Relaxed surfaces of PrMnSi (P4/nmm)

Miller indices refer to the conventional cell with roughly a = 4.0 Å, c = 7.6 Å. A slab's termination, or an adsorbate's site, needn't be the most stable one. Unless it was free, the lattice is the bulk crystal's, which may come from another functional.

A (001) slab (2 Mn, 2 Pr and 2 Si atoms), relaxed in RPBE:
6
Lattice="4.1481 0 0 0 4.1481 0 0 0 20.4381" pbc="T T F"
Pr 1.037 1.037 7.838
Si 3.111 3.111 8.797
Mn 3.111 1.037 10.219
Mn 1.037 3.111 10.219
Si 1.037 1.037 11.641
Pr 3.111 3.111 12.6

A (001) slab with N added as an adsorbate (4 Mn, 1 N, 4 Pr and 4 Si atoms, net moment 0.4 μB), relaxed in RPBE with the first 8 atoms held:
13
Lattice="4.1481 4.1481 0 -4.1481 4.1481 0 0 0 20.4381" pbc="T T F"
Pr 1.037 1.037 6.588
Pr 1.037 5.185 6.588
Si -1.037 3.111 7.547
Si 3.111 3.111 7.547
Mn -1.037 1.037 8.969
Mn -3.111 3.111 8.969
Mn 1.037 3.111 8.969
Mn -1.037 5.185 8.969
Si -3.065 5.185 10.352
Si 1.026 5.185 10.407
Pr -0.886 2.941 11.532
Pr 3.262 3.281 11.532
N 0.55 1.037 12.062

A (001) slab (4 Mn, 4 Pr and 4 Si atoms), relaxed in r2SCAN:
12
Lattice="4.1544 0 0 0 4.1544 0 0 0 27.9612" pbc="T T F"
Pr 1.039 1.039 7.834
Si 3.116 3.116 8.784
Mn 3.116 1.039 10.263
Mn 1.039 3.116 10.263
Si 1.039 1.039 11.775
Pr 3.116 3.116 12.813
Pr 1.039 1.039 15.149
Si 3.116 3.116 16.186
Mn 3.116 1.039 17.699
Mn 1.039 3.116 17.699
Si 1.039 1.039 19.177
Pr 3.116 3.116 20.127

A (103) slab (10 Mn, 10 Pr and 10 Si atoms, net moment 1.2 μB), relaxed in r2SCAN with the first 12 atoms held:
30
Lattice="4.1544 0 0 0 14.5202 0 0 0 27.6964" pbc="T T F"
Si 1.039 9.559 12.043
Mn 1.039 12.103 12.25
Pr 3.116 7.267 12.256
Pr 1.039 0.636 13.308
Mn 3.116 10.32 13.315
Si 3.116 12.863 13.522
Si 1.039 5.994 14.175
Pr 3.116 3.701 14.388
Mn 1.039 8.537 14.381
Mn 3.116 6.754 15.447
Pr 1.039 11.59 15.44
Si 3.116 9.297 15.653
Pr 3.116 14.351 7.942
Si 1.039 2.019 7.962
Mn 3.116 2.585 9.14
Si 1.039 13.061 9.909
Mn 1.039 1.044 10.236
Pr 3.116 10.805 10.159
Pr 1.039 4.115 10.897
Mn 3.116 13.869 11.162
Si 3.116 1.952 11.554
Si 1.039 2.403 16.174
Mn 1.039 4.99 16.53
Pr 3.116 0.228 16.732
Mn 3.116 3.284 17.493
Pr 1.039 8.051 17.536
Si 3.116 5.793 17.782
Mn 1.039 1.749 18.589
Si 3.116 2.339 19.779
Pr 1.039 4.499 19.764

A (113) slab (12 Mn, 12 Pr and 12 Si atoms), relaxed in r2SCAN:
36
Lattice="5.8752 0 0 2.9376 11.54 0 0 0 26.927" pbc="T T F"
Pr 2.937 11.407 7.994
Si 2.937 0.508 8.58
Mn 1.492 2.556 8.798
Mn 4.382 2.556 8.798
Si 2.937 4.594 9.058
Pr 5.875 5.202 9.553
Pr 5.875 9.237 9.747
Si 2.937 9.869 10.561
Mn 4.381 0.35 10.709
Mn 1.494 0.35 10.709
Si 5.875 2.443 10.927
Pr 2.938 6.886 11.322
Pr 2.937 3.083 11.705
Si 5.875 7.498 12.219
Mn 4.429 9.597 12.611
Mn 7.321 9.597 12.611
Si 2.937 0.165 12.826
Pr 5.875 4.646 13.354
Pr 5.875 0.811 13.573
Si 2.938 5.291 14.101
Mn 4.384 7.4 14.316
Mn 7.366 7.4 14.316
Si 2.938 9.498 14.708
Pr 2.937 2.373 15.222
Pr 5.875 10.11 15.605
Si 5.875 3.014 16
Mn 1.494 5.106 16.218
Mn 4.381 5.106 16.218
Si 5.875 7.127 16.366
Pr 2.938 7.76 17.18
Pr 5.875 0.254 17.374
Si 2.937 0.863 17.869
Mn 1.492 2.901 18.129
Mn 4.382 2.901 18.129
Si 2.937 4.949 18.347
Pr 5.875 5.589 18.933

A (102) slab (8 Mn, 8 Pr and 8 Si atoms), relaxed in r2SCAN with the first 8 atoms held:
24
Lattice="4.1544 0 0 0 11.1598 0 0 0 27.4739" pbc="T T F"
Mn 3.116 1.108 11.657
Mn 1.039 10.721 13.044
Si 1.039 8.185 13.327
Pr 1.039 2.76 13.5
Pr 3.116 5.975 13.974
Si 3.116 0.55 14.147
Mn 3.116 9.174 14.43
Mn 1.039 7.628 15.817
Si 1.039 3.094 7.971
Pr 3.116 0.981 8.367
Mn 3.116 3.92 9.028
Mn 1.039 2.619 10.392
Si 1.039 0.11 10.578
Pr 1.039 5.791 10.564
Pr 3.116 9.042 11.197
Si 3.116 3.736 11.523
Si 1.039 4.999 15.951
Pr 1.039 10.853 16.277
Pr 3.116 2.945 16.91
Si 3.116 8.625 16.896
Mn 3.116 6.116 17.082
Mn 1.039 4.815 18.445
Pr 1.039 7.755 19.107
Si 3.116 5.64 19.503
